Relaxed structures: Cmcm HfSi2(001) on P42/mnm CrO2(100)

2 cells of HfSi2(001) on 4 of CrO2(100), with [100] along [01-2]; the film is strained by +0.4% and −3.7% in the plane and +1.0% along its normal. The learned potential PET-MAD placed the film on the substrate, for up to three pairs of terminations. DFT then relaxed up to 6 Å on each side of the interface, with the rest of the substrate held and the rest of the film rigid, and the same atoms of each slab alone.

The interface (24 Cr, 14 Hf, 48 O and 28 Si atoms), relaxed in r2SCAN+rVV10:
114
Lattice="5.8283 4.4063 0 -5.8283 4.4063 0 0 0 40.32" pbc="T T F"
O 0 1.333 7.375
O -2.914 5.74 7.375
O 0 5.74 7.375
O 2.914 5.74 7.375
Cr -1.457 2.203 8.245
Cr 1.457 2.203 8.245
Cr -1.457 6.609 8.245
Cr 1.457 6.609 8.245
O -2.914 3.073 9.115
O 0 3.073 9.115
O 2.914 3.073 9.115
O 0 7.479 9.115
O -4.371 5.276 9.578
O -1.457 5.276 9.578
O 1.457 5.276 9.578
O 4.371 5.276 9.578
Cr 0 0 10.448
Cr -2.914 4.406 10.448
Cr 0 4.406 10.448
Cr 2.914 4.406 10.448
O -4.371 3.537 11.318
O -1.457 3.537 11.318
O 1.457 3.537 11.318
O 4.371 3.537 11.318
O 0 1.333 11.782
O -2.914 5.74 11.782
O 0 5.74 11.782
O 2.914 5.74 11.782
Cr -1.457 2.203 12.651
Cr 1.457 2.203 12.651
Cr -1.457 6.609 12.651
Cr 1.457 6.609 12.651
O -2.914 3.073 13.521
O 0 3.073 13.521
O 2.914 3.073 13.521
O 0 7.479 13.521
O -4.371 5.276 13.985
O -1.457 5.276 13.985
O 1.457 5.276 13.985
O 4.371 5.276 13.985
Cr -5.827 4.404 14.829
Cr -2.909 4.402 14.832
Cr 0 4.397 14.838
Cr 2.907 4.401 14.833
O -4.363 3.541 15.709
O -1.45 3.533 15.722
O 1.448 3.541 15.737
O 4.364 3.547 15.71
O 0.004 1.31 16.231
O -2.921 5.747 16.187
O 2.917 5.721 16.213
O 0.002 5.756 16.169
Cr -1.456 2.201 17.024
Cr 1.465 2.2 17.036
Cr -1.464 6.64 16.984
Cr 1.457 6.629 16.995
O -2.905 3.056 17.932
O -0.015 7.468 17.912
O 2.915 3.05 17.99
O 0.003 3.058 18.004
O -1.459 5.302 18.327
O -4.374 5.311 18.522
O 1.451 5.317 18.461
O 4.38 5.35 18.589
Cr -2.905 4.383 19.135
Cr -0.001 4.437 19.08
Cr 2.911 4.394 19.21
Cr 0.018 8.731 19.188
O -4.358 3.391 20.174
O -1.341 4.238 20.424
O 4.409 3.617 20.536
O 1.379 3.848 20.484
Si 4.054 4.158 22.048
Si 1.459 4.559 22.008
Si 1.709 1.394 22.109
Hf 1.52 7.402 22.054
Hf -1.489 5.122 22.175
Si -1.776 2.25 22.33
Si -0.486 6.983 23.812
Si -0.087 3.601 23.882
Hf -0.263 0.877 24.036
Si -3.35 4.657 24.026
Hf 2.612 3.055 24.06
Si 2.749 5.82 24.147
Si 4.504 3.625 25.823
Si 1.291 4.665 25.839
Hf -1.405 5.218 25.811
Si 1.578 1.444 25.878
Si -1.585 2.492 25.857
Hf 1.467 7.421 25.874
Hf -0.31 0.882 27.688
Hf 2.604 3.086 27.688
Si -0.121 3.602 27.686
Si -3.292 4.648 27.689
Si 2.793 5.805 27.686
Si -0.377 6.851 27.689
Si 1.569 1.448 29.523
Si -1.593 2.479 29.497
Si 4.483 3.651 29.523
Si 1.321 4.682 29.497
Hf -1.406 5.198 29.506
Hf 1.509 7.401 29.506
Hf -0.29 0.869 31.382
Hf 2.624 3.072 31.382
Si -0.125 3.603 31.39
Si -3.304 4.67 31.363
Si 2.789 5.806 31.39
Si -0.39 6.873 31.363
Si -1.608 2.49 33.092
Si 1.306 4.693 33.092
Hf -1.411 5.22 33.119
Hf 1.503 7.423 33.119
Si 1.71 1.325 33.33
Si 4.624 3.528 33.33

The strained slab of Cmcm HfSi2(001) alone (14 Hf and 28 Si atoms), relaxed in r2SCAN+rVV10:
42
Lattice="5.8283 4.4063 0 -5.8283 4.4063 0 0 0 25.6" pbc="T T F"
Si -4.077 5.096 7.191
Si -1.162 7.299 7.192
Si -1.563 1.865 7.366
Si 1.351 4.068 7.365
Hf -1.393 4.612 7.37
Hf 1.522 6.815 7.37
Hf -0.247 0.225 9.093
Hf 2.667 2.428 9.093
Si -0.091 2.987 9.053
Si -3.26 4.018 9.136
Si 2.823 5.189 9.054
Si -0.345 6.221 9.136
Si -1.562 1.841 10.949
Si 1.353 4.044 10.949
Hf -1.386 4.579 10.976
Si -4.221 5.221 10.951
Hf 1.528 6.782 10.976
Si -1.306 7.424 10.951
Hf -0.283 0.25 12.799
Hf 2.631 2.454 12.799
Si -0.095 2.97 12.797
Si -3.265 4.016 12.8
Si 2.82 5.173 12.797
Si -0.351 6.219 12.8
Si -1.566 1.847 14.608
Si 1.348 4.05 14.608
Hf -1.379 4.566 14.617
Si -4.233 5.223 14.634
Hf 1.535 6.769 14.617
Si -1.319 7.426 14.634
Hf -0.263 0.237 16.493
Hf 2.651 2.44 16.493
Si -0.099 2.971 16.501
Si -3.277 4.038 16.474
Si 2.816 5.174 16.501
Si -0.363 6.241 16.474
Si -1.581 1.858 18.203
Si 1.333 4.061 18.203
Hf -1.384 4.588 18.23
Hf 1.53 6.791 18.23
Si -4.091 5.099 18.441
Si -1.177 7.302 18.441
